Relaxed structures: I41md TaP(001) on Cmcm FeAl6(001)

9 cells of TaP(001) on 4 of FeAl6(001), with [010] along [1-10]; the film is strained by −1.2% and −3.8% in the plane and +2.6% along its normal. The learned potential PET-MAD placed the film on the substrate, for up to three pairs of terminations. DFT then relaxed up to 6 Å on each side of the interface, with the rest of the substrate held and the rest of the film rigid, and the same atoms of each slab alone.

The interface (72 Al, 12 Fe, 45 P and 45 Ta atoms), relaxed in r2SCAN+rVV10:
174
Lattice="-9.7531 0 0 3.4968 -9.655 0 0 0 40.32" pbc="T T F"
Al -6.83 -5.661 7.177
Al -1.954 -5.661 7.177
Al -6.14 -0.834 7.177
Al -1.264 -0.834 7.177
Al -5.269 -9.234 7.279
Al -0.392 -9.234 7.279
Al -4.579 -4.407 7.279
Al 0.298 -4.407 7.279
Al -2.994 -7.944 7.899
Al 1.883 -7.944 7.899
Al -7.181 -3.116 7.899
Al -2.304 -3.116 7.899
Al -5.471 -7.161 9.204
Al -0.594 -7.161 9.204
Al -4.781 -2.334 9.204
Al 0.096 -2.334 9.204
Fe -1.633 -9.499 9.422
Fe 3.243 -9.499 9.422
Fe -5.82 -4.671 9.422
Fe -0.943 -4.671 9.422
Al -3.421 -5.405 9.538
Al 1.456 -5.405 9.538
Al -7.607 -0.578 9.538
Al -2.731 -0.578 9.538
Al -2.953 -7.955 10.609
Al 1.923 -7.955 10.609
Al -7.14 -3.127 10.609
Al -2.264 -3.127 10.609
Al -5.381 -8.746 11.55
Al -0.505 -8.746 11.55
Al -6.522 -5.72 11.542
Al -1.646 -5.72 11.542
Al -4.691 -3.918 11.55
Al 0.185 -3.918 11.55
Al -5.832 -0.893 11.542
Al -0.956 -0.893 11.542
Al -4.09 -6.53 12.399
Al 0.787 -6.53 12.399
Al -8.276 -1.703 12.399
Al -3.4 -1.703 12.399
Al -3.613 -9.127 13.713
Al 1.264 -9.127 13.713
Al -6.464 -7.37 13.713
Al -1.587 -7.37 13.713
Fe -5.407 -5.012 13.713
Fe -0.53 -5.012 13.713
Al -7.799 -4.299 13.713
Al -2.923 -4.299 13.713
Al -5.774 -2.542 13.713
Al -0.897 -2.542 13.713
Fe -9.593 -0.184 13.713
Fe -4.717 -0.184 13.713
Al -4.087 -6.557 14.983
Al -8.28 -1.703 14.971
Al 0.757 -6.505 15.096
Al -3.353 -1.807 15.051
Al -6.476 -5.699 15.808
Al -1.825 -5.545 15.887
Al -4.456 -4.032 15.941
Al 0.139 -3.869 15.908
Al -1.02 -0.758 15.943
Al -5.195 -8.859 15.956
Al -0.161 -8.906 15.962
Al -5.789 -0.885 15.982
Al -2.631 -8.07 16.387
Al -6.947 -3.189 16.472
Al 2.172 -7.861 16.818
Al -1.981 -2.815 17.326
Al 1.447 -5.145 17.739
Al -8.704 -1.456 17.678
Al -4.794 -7.008 17.807
Fe -1.335 -9.297 17.983
Fe -0.922 -4.952 17.986
Fe -5.87 -4.709 17.972
Al -4.48 -2.094 18.094
Fe -6.18 -9.068 18.353
Al -3.439 -4.682 18.356
Al -2.483 -0.19 18.436
Al 0.085 -7.235 18.56
Al -2.377 -6.961 18.642
Al -3.448 -9.547 18.973
Al -6.909 -2.969 19.088
Al -6.809 -6.726 19.152
Al -0.154 -3.223 19.215
Ta -1.844 -4.959 20.641
Ta -5.034 -4.937 20.622
Ta -4.99 -8.136 20.733
Ta 1.436 -4.947 20.653
Ta -1.884 -1.686 20.715
Ta -5.165 -1.631 20.739
Ta -1.714 -8.209 20.825
Ta 1.513 -8.216 20.793
Ta -8.432 -1.654 20.77
P -3.489 -3.307 21.634
P -6.643 -6.522 21.69
P -3.395 -6.54 21.688
P -0.144 -6.533 21.671
P -6.714 -3.327 21.677
P -0.245 -3.348 21.693
P -6.834 -0.093 21.745
P -3.552 -0.137 21.734
P -0.307 -0.085 21.729
Ta -5.021 -6.537 23.598
Ta -1.769 -6.538 23.592
Ta 1.48 -6.533 23.579
Ta -8.357 -3.326 23.575
Ta -5.094 -3.326 23.579
Ta -1.863 -3.324 23.58
Ta -8.442 -0.103 23.629
Ta -5.184 -0.107 23.628
Ta -1.934 -0.108 23.624
P -6.611 -8.139 24.605
P -3.354 -8.143 24.606
P -0.1 -8.142 24.602
P -6.686 -4.927 24.593
P -3.435 -4.928 24.593
P -0.189 -4.927 24.594
P -6.77 -1.728 24.599
P -3.518 -1.722 24.605
P -0.271 -1.727 24.603
Ta -6.648 -6.541 26.515
Ta -3.397 -6.541 26.515
Ta -0.146 -6.541 26.515
Ta -6.73 -3.323 26.515
Ta -3.479 -3.323 26.515
Ta -0.228 -3.323 26.515
Ta -6.812 -0.104 26.515
Ta -3.561 -0.104 26.515
Ta -0.31 -0.104 26.515
P -4.982 -8.15 27.508
P -1.731 -8.15 27.508
P 1.52 -8.15 27.508
P -5.064 -4.932 27.508
P -1.813 -4.932 27.508
P 1.438 -4.932 27.508
P -8.396 -1.714 27.508
P -5.146 -1.714 27.508
P -1.894 -1.714 27.508
Ta -6.606 -8.16 29.4
Ta -3.355 -8.16 29.4
Ta -0.104 -8.16 29.4
Ta -6.688 -4.941 29.4
Ta -3.437 -4.941 29.4
Ta -0.186 -4.941 29.4
Ta -6.77 -1.723 29.4
Ta -3.519 -1.723 29.4
Ta -0.268 -1.723 29.4
P -5.02 -6.55 30.406
P -1.769 -6.55 30.406
P 1.482 -6.55 30.406
P -8.353 -3.332 30.406
P -5.102 -3.332 30.406
P -1.851 -3.332 30.406
P -8.435 -0.114 30.406
P -5.184 -0.114 30.406
P -1.933 -0.114 30.406
Ta -4.978 -8.162 32.351
Ta -1.727 -8.162 32.351
Ta 1.524 -8.162 32.351
Ta -5.06 -4.944 32.351
Ta -1.809 -4.944 32.351
Ta 1.442 -4.944 32.351
Ta -8.393 -1.726 32.351
Ta -5.142 -1.726 32.351
Ta -1.891 -1.726 32.351
P -6.647 -6.551 33.33
P -3.396 -6.551 33.33
P -0.145 -6.551 33.33
P -6.729 -3.333 33.33
P -3.478 -3.333 33.33
P -0.227 -3.333 33.33
P -6.811 -0.115 33.33
P -3.56 -0.115 33.33
P -0.309 -0.115 33.33

The strained slab of I41md TaP(001) alone (45 P and 45 Ta atoms), relaxed in r2SCAN+rVV10:
90
Lattice="-9.7531 0 0 3.4968 -9.655 0 0 0 25.6" pbc="T T F"
Ta -4.917 -8.144 6.47
Ta -1.666 -8.144 6.47
Ta 1.585 -8.144 6.47
Ta -4.999 -4.926 6.47
Ta -1.748 -4.926 6.47
Ta 1.503 -4.926 6.47
Ta -8.332 -1.708 6.471
Ta -5.081 -1.708 6.47
Ta -1.83 -1.708 6.47
P -6.583 -6.535 7.375
P -3.332 -6.535 7.375
P -0.081 -6.535 7.375
P -6.665 -3.317 7.375
P -3.414 -3.317 7.375
P -0.163 -3.317 7.375
P -6.747 -0.098 7.375
P -3.496 -0.099 7.375
P -0.245 -0.098 7.375
Ta -4.958 -6.535 9.281
Ta -1.707 -6.535 9.282
Ta 1.544 -6.535 9.281
Ta -8.291 -3.317 9.282
Ta -5.04 -3.317 9.282
Ta -1.789 -3.317 9.282
Ta -8.373 -0.099 9.281
Ta -5.122 -0.099 9.281
Ta -1.871 -0.099 9.281
P -6.543 -8.144 10.289
P -3.291 -8.144 10.289
P -0.04 -8.144 10.289
P -6.624 -4.926 10.289
P -3.373 -4.926 10.289
P -0.122 -4.926 10.289
P -6.706 -1.708 10.289
P -3.455 -1.708 10.289
P -0.204 -1.708 10.289
Ta -6.583 -6.535 12.197
Ta -3.332 -6.535 12.197
Ta -0.081 -6.535 12.197
Ta -6.665 -3.317 12.197
Ta -3.414 -3.317 12.197
Ta -0.163 -3.317 12.197
Ta -6.747 -0.099 12.197
Ta -3.496 -0.099 12.197
Ta -0.245 -0.099 12.197
P -4.917 -8.144 13.191
P -1.666 -8.144 13.191
P 1.585 -8.144 13.191
P -4.999 -4.926 13.191
P -1.748 -4.926 13.191
P 1.503 -4.926 13.191
P -8.332 -1.708 13.191
P -5.081 -1.708 13.191
P -1.829 -1.708 13.191
Ta -6.541 -8.154 15.083
Ta -3.29 -8.154 15.083
Ta -0.039 -8.154 15.083
Ta -6.623 -4.936 15.083
Ta -3.372 -4.936 15.083
Ta -0.121 -4.936 15.083
Ta -6.705 -1.717 15.083
Ta -3.454 -1.717 15.083
Ta -0.203 -1.717 15.083
P -4.955 -6.544 16.088
P -1.704 -6.544 16.088
P 1.547 -6.544 16.088
P -8.288 -3.326 16.088
P -5.037 -3.326 16.088
P -1.786 -3.326 16.088
P -8.37 -0.108 16.088
P -5.119 -0.108 16.088
P -1.868 -0.108 16.088
Ta -4.913 -8.156 18.033
Ta -1.662 -8.156 18.033
Ta 1.589 -8.156 18.033
Ta -4.995 -4.938 18.033
Ta -1.744 -4.938 18.033
Ta 1.507 -4.938 18.033
Ta -8.328 -1.72 18.033
Ta -5.077 -1.72 18.033
Ta -1.826 -1.72 18.033
P -6.582 -6.545 19.013
P -3.331 -6.545 19.013
P -0.08 -6.545 19.013
P -6.664 -3.327 19.013
P -3.413 -3.327 19.013
P -0.162 -3.327 19.013
P -6.746 -0.109 19.013
P -3.495 -0.109 19.013
P -0.244 -0.109 19.013

The interface (72 Al, 12 Fe, 45 P and 45 Ta atoms), relaxed in r2SCAN+rVV10:
174
Lattice="-9.7531 0 0 3.4968 -9.655 0 0 0 40.32" pbc="T T F"
Al -2.839 -7.979 6.873
Al 2.038 -7.979 6.873
Al -7.025 -3.151 6.873
Al -2.149 -3.151 6.873
Al -5.341 -7.141 8.049
Al -0.465 -7.141 8.049
Al -4.651 -2.313 8.049
Al 0.225 -2.313 8.049
Al -3.312 -5.384 8.056
Al 1.564 -5.384 8.056
Al -7.499 -0.556 8.056
Al -2.622 -0.556 8.056
Fe -1.549 -9.459 8.259
Fe 3.328 -9.459 8.259
Fe -5.736 -4.632 8.259
Fe -0.859 -4.632 8.259
Al -2.856 -7.954 9.492
Al 2.02 -7.954 9.492
Al -7.043 -3.126 9.492
Al -2.166 -3.126 9.492
Al -5.287 -8.797 10.306
Al -0.411 -8.797 10.306
Al -6.552 -5.668 10.307
Al -1.675 -5.668 10.307
Al -4.597 -3.97 10.306
Al 0.279 -3.97 10.306
Al -5.862 -0.841 10.307
Al -0.985 -0.841 10.307
Al -4.102 -6.516 11.152
Al 0.774 -6.516 11.152
Al -8.289 -1.688 11.152
Al -3.413 -1.688 11.152
Al -3.613 -9.127 12.469
Al 1.264 -9.127 12.469
Al -6.464 -7.37 12.469
Al -1.587 -7.37 12.469
Fe -5.407 -5.012 12.469
Fe -0.53 -5.012 12.469
Al -7.799 -4.299 12.469
Al -2.923 -4.299 12.469
Al -5.774 -2.542 12.469
Al -0.897 -2.542 12.469
Fe -9.593 -0.184 12.469
Fe -4.717 -0.184 12.469
Al -4.09 -6.53 13.782
Al 0.787 -6.53 13.782
Al -8.276 -1.703 13.782
Al -3.4 -1.703 13.782
Al -5.306 -8.778 14.565
Al -0.429 -8.816 14.575
Al -1.676 -5.609 14.64
Al -5.816 -0.927 14.642
Al -0.993 -0.846 14.572
Al -6.622 -5.56 14.693
Al 0.34 -4.009 14.668
Al -4.645 -3.909 14.731
Al -2.846 -7.938 15.487
Al 2.009 -7.908 15.469
Al -2.268 -3.096 15.781
Al -7.076 -3.048 15.84
Al -7.578 -0.472 16.55
Al -0.385 -7.076 16.576
Al 0.196 -2.261 16.608
Al -2.699 -0.526 16.604
Fe -1.53 -9.501 16.747
Fe 3.283 -9.453 16.655
Al -5.407 -7.117 16.74
Al -3.309 -5.415 16.784
Fe -0.795 -4.619 16.879
Fe -5.771 -4.696 16.961
Al 1.581 -5.247 17.051
Al -4.741 -2.321 17.123
Al 1.871 -8.053 18.098
Al -2.45 -7.781 18.147
Al -2.616 -3.346 18.609
Al -0.912 -0.951 18.648
Al -5.188 -8.963 18.677
Al -6.316 -0.634 18.819
Al 0.048 -3.491 19.015
Al -6.572 -3.377 19.039
Al -0.264 -9.588 19.088
Al -0.348 -6.128 19.143
Al -6.492 -6.064 19.196
Al -3.727 -5.965 19.324
Ta 1.398 -7.808 20.839
Ta -8.503 -1.391 20.779
Ta -1.871 -7.821 20.919
Ta -2.078 -1.449 20.946
Ta -1.904 -4.617 21.049
Ta -5.218 -1.471 21.035
Ta -5.082 -7.809 21.053
Ta -5.197 -4.609 21.143
Ta 1.347 -4.647 21.062
P -3.428 -9.48 21.903
P 3.048 -9.472 21.863
P -0.175 -9.417 21.921
P -0.315 -2.964 21.921
P -6.78 -6.278 22.001
P -0.258 -6.267 21.959
P -3.482 -6.24 22.001
P -6.888 -2.982 21.967
P -3.576 -3.036 21.992
Ta -5.068 -9.454 23.824
Ta -1.809 -9.467 23.84
Ta 1.45 -9.46 23.829
Ta -1.877 -6.251 23.875
Ta 1.355 -6.253 23.878
Ta -5.142 -6.241 23.883
Ta -8.484 -3.012 23.866
Ta -5.231 -3.013 23.879
Ta -1.952 -3.013 23.863
P -6.727 -7.861 24.861
P -3.477 -7.862 24.858
P -0.222 -7.864 24.865
P -6.815 -4.63 24.867
P -3.546 -4.627 24.87
P -0.302 -4.628 24.866
P -6.899 -1.403 24.862
P -3.63 -1.407 24.858
P -0.384 -1.401 24.859
Ta -3.432 -9.459 26.779
Ta -0.181 -9.459 26.779
Ta 3.07 -9.459 26.779
Ta -6.765 -6.241 26.779
Ta -3.514 -6.241 26.779
Ta -0.263 -6.241 26.779
Ta -6.847 -3.022 26.779
Ta -3.596 -3.022 26.779
Ta -0.345 -3.022 26.779
P -5.099 -7.85 27.773
P -1.847 -7.85 27.773
P 1.403 -7.85 27.773
P -5.181 -4.631 27.773
P -1.93 -4.631 27.773
P 1.322 -4.631 27.773
P -8.513 -1.413 27.773
P -5.262 -1.413 27.773
P -2.011 -1.413 27.773
Ta -6.723 -7.859 29.665
Ta -3.472 -7.859 29.665
Ta -0.221 -7.859 29.665
Ta -6.805 -4.641 29.665
Ta -3.554 -4.641 29.665
Ta -0.303 -4.641 29.665
Ta -6.887 -1.423 29.665
Ta -3.636 -1.423 29.665
Ta -0.385 -1.423 29.665
P -5.055 -9.468 30.67
P -1.804 -9.468 30.67
P 1.447 -9.468 30.67
P -5.137 -6.25 30.67
P -1.886 -6.25 30.67
P 1.365 -6.25 30.67
P -8.47 -3.031 30.67
P -5.219 -3.031 30.67
P -1.968 -3.031 30.67
Ta -5.095 -7.862 32.615
Ta -1.844 -7.862 32.615
Ta 1.407 -7.862 32.615
Ta -5.177 -4.644 32.615
Ta -1.926 -4.644 32.615
Ta 1.325 -4.644 32.615
Ta -8.51 -1.425 32.615
Ta -5.259 -1.425 32.615
Ta -2.008 -1.425 32.615
P -3.431 -9.469 33.594
P -0.18 -9.469 33.594
P 3.071 -9.469 33.594
P -6.764 -6.251 33.594
P -3.513 -6.251 33.594
P -0.262 -6.251 33.594
P -6.846 -3.032 33.594
P -3.595 -3.032 33.594
P -0.344 -3.032 33.594

The interface (72 Al, 12 Fe, 45 P and 45 Ta atoms), relaxed in r2SCAN+rVV10:
174
Lattice="-9.7531 0 0 3.4968 -9.655 0 0 0 40.32" pbc="T T F"
Al -5.506 -7.114 7.291
Al -0.63 -7.114 7.291
Al -3.315 -5.204 7.29
Al 1.561 -5.204 7.29
Al -4.816 -2.287 7.291
Al 0.06 -2.287 7.291
Al -7.502 -0.377 7.29
Al -2.626 -0.377 7.29
Fe -1.515 -9.499 7.545
Fe 3.361 -9.499 7.545
Fe -5.702 -4.671 7.545
Fe -0.826 -4.671 7.545
Al -2.929 -7.865 8.4
Al 1.947 -7.865 8.4
Al -7.116 -3.037 8.4
Al -2.239 -3.037 8.4
Al -5.33 -8.768 9.536
Al -0.454 -8.768 9.536
Al -6.577 -5.621 9.536
Al -1.7 -5.621 9.536
Al -4.641 -3.941 9.536
Al 0.236 -3.941 9.536
Al -5.887 -0.793 9.536
Al -1.01 -0.793 9.536
Al -4.1 -6.519 10.31
Al 0.776 -6.519 10.31
Al -8.287 -1.692 10.31
Al -3.41 -1.692 10.31
Al -3.623 -9.116 11.671
Al 1.253 -9.116 11.671
Al -6.472 -7.362 11.671
Al -1.595 -7.362 11.671
Fe -5.409 -5.011 11.705
Fe -0.532 -5.011 11.705
Al -7.81 -4.289 11.671
Al -2.933 -4.289 11.671
Al -5.782 -2.534 11.671
Al -0.905 -2.534 11.671
Fe -9.595 -0.183 11.705
Fe -4.719 -0.183 11.705
Al -4.09 -6.53 12.975
Al 0.787 -6.53 12.975
Al -8.276 -1.703 12.975
Al -3.4 -1.703 12.975
Al -0.286 -8.896 13.846
Al -1.665 -5.664 13.845
Al -6.584 -5.629 13.839
Al 0.302 -3.983 13.85
Al -5.329 -8.762 13.853
Al -4.7 -3.89 13.86
Al -5.786 -1.008 13.858
Al -1.039 -0.789 13.871
Al -2.726 -8.127 14.28
Al -2.183 -3.134 14.687
Al 1.966 -7.914 14.824
Al -7.171 -3.042 14.931
Al -7.513 -0.49 15.839
Fe -1.57 -9.452 15.924
Al -0.5 -7.145 15.9
Al -3.451 -5.253 15.876
Al 0.121 -2.228 15.922
Al -5.52 -7.017 15.988
Al 1.56 -5.328 15.98
Fe 3.314 -9.428 16.139
Fe -5.865 -4.594 16.087
Fe -0.791 -4.637 16.088
Al -2.732 -0.545 16.08
Al -4.768 -2.314 16.175
Al -3.062 -7.771 16.757
Al -2.332 -3.072 17.279
Al 1.796 -8.025 17.589
Al -6.847 -3.18 17.907
Al -2.168 -5.479 18.163
Al -4.484 -4.279 18.226
Al -1.181 -0.903 18.208
Al -5.997 -0.624 18.167
Al -0.664 -8.47 18.285
Al 0.312 -6.025 18.266
Al -6.609 -5.798 18.256
Al 0.025 -3.504 18.254
Al -8.45 -1.192 18.272
Al -5.527 -8.298 18.358
Al -3.587 -1.415 18.893
Al -3.143 -7.8 19.189
Ta -1.704 -3.016 20.428
Ta 1.686 -9.41 20.544
Ta -4.891 -6.191 20.538
Ta -8.203 -2.996 20.497
Ta -1.537 -6.25 20.63
Ta 1.656 -6.235 20.595
Ta -4.998 -2.984 20.572
Ta -4.751 -9.464 20.662
Ta -1.54 -9.448 20.685
P -6.442 -7.84 21.538
P -6.556 -4.599 21.52
P -3.268 -4.598 21.491
P -0.014 -4.575 21.509
P -3.341 -1.436 21.542
P -0.149 -1.415 21.502
P -3.207 -7.785 21.636
P 0.08 -7.835 21.578
P -6.627 -1.434 21.567
Ta -4.907 -4.607 23.432
Ta -1.654 -4.618 23.432
Ta 1.592 -4.609 23.444
Ta -8.258 -1.405 23.447
Ta -1.734 -1.403 23.443
Ta -4.84 -7.832 23.477
Ta -1.562 -7.835 23.487
Ta 1.688 -7.832 23.468
Ta -4.985 -1.407 23.462
P -3.317 -3.014 24.45
P -3.166 -9.451 24.457
P 3.338 -9.451 24.457
P 0.101 -9.45 24.458
P -6.492 -6.213 24.454
P -3.242 -6.215 24.455
P 0.018 -6.215 24.458
P -6.577 -3.011 24.455
P -0.078 -3.011 24.451
Ta -6.451 -7.835 26.37
Ta -3.2 -7.835 26.37
Ta 0.051 -7.835 26.37
Ta -6.533 -4.617 26.37
Ta -3.282 -4.617 26.37
Ta -0.031 -4.617 26.37
Ta -6.615 -1.398 26.37
Ta -3.364 -1.398 26.37
Ta -0.113 -1.398 26.37
P -4.784 -9.444 27.363
P -1.533 -9.444 27.363
P 1.718 -9.444 27.363
P -4.866 -6.226 27.363
P -1.615 -6.226 27.363
P 1.636 -6.226 27.363
P -8.199 -3.007 27.363
P -4.948 -3.007 27.363
P -1.697 -3.007 27.363
Ta -3.158 -9.454 29.255
Ta 0.093 -9.454 29.255
Ta 3.344 -9.454 29.255
Ta -6.491 -6.235 29.255
Ta -3.24 -6.235 29.255
Ta 0.011 -6.235 29.255
Ta -6.573 -3.017 29.255
Ta -3.322 -3.017 29.255
Ta -0.071 -3.017 29.255
P -4.823 -7.844 30.261
P -1.572 -7.844 30.261
P 1.679 -7.844 30.261
P -4.905 -4.626 30.261
P -1.654 -4.626 30.261
P 1.597 -4.626 30.261
P -8.238 -1.407 30.261
P -4.987 -1.407 30.261
P -1.736 -1.407 30.261
Ta -4.781 -9.456 32.206
Ta -1.53 -9.456 32.206
Ta 1.721 -9.456 32.206
Ta -4.863 -6.238 32.206
Ta -1.612 -6.238 32.206
Ta 1.639 -6.238 32.206
Ta -8.196 -3.02 32.206
Ta -4.945 -3.02 32.206
Ta -1.694 -3.02 32.206
P -6.45 -7.845 33.185
P -3.199 -7.845 33.185
P 0.052 -7.845 33.185
P -6.532 -4.627 33.185
P -3.281 -4.627 33.185
P -0.03 -4.627 33.185
P -6.614 -1.408 33.185
P -3.363 -1.408 33.185
P -0.112 -1.408 33.185
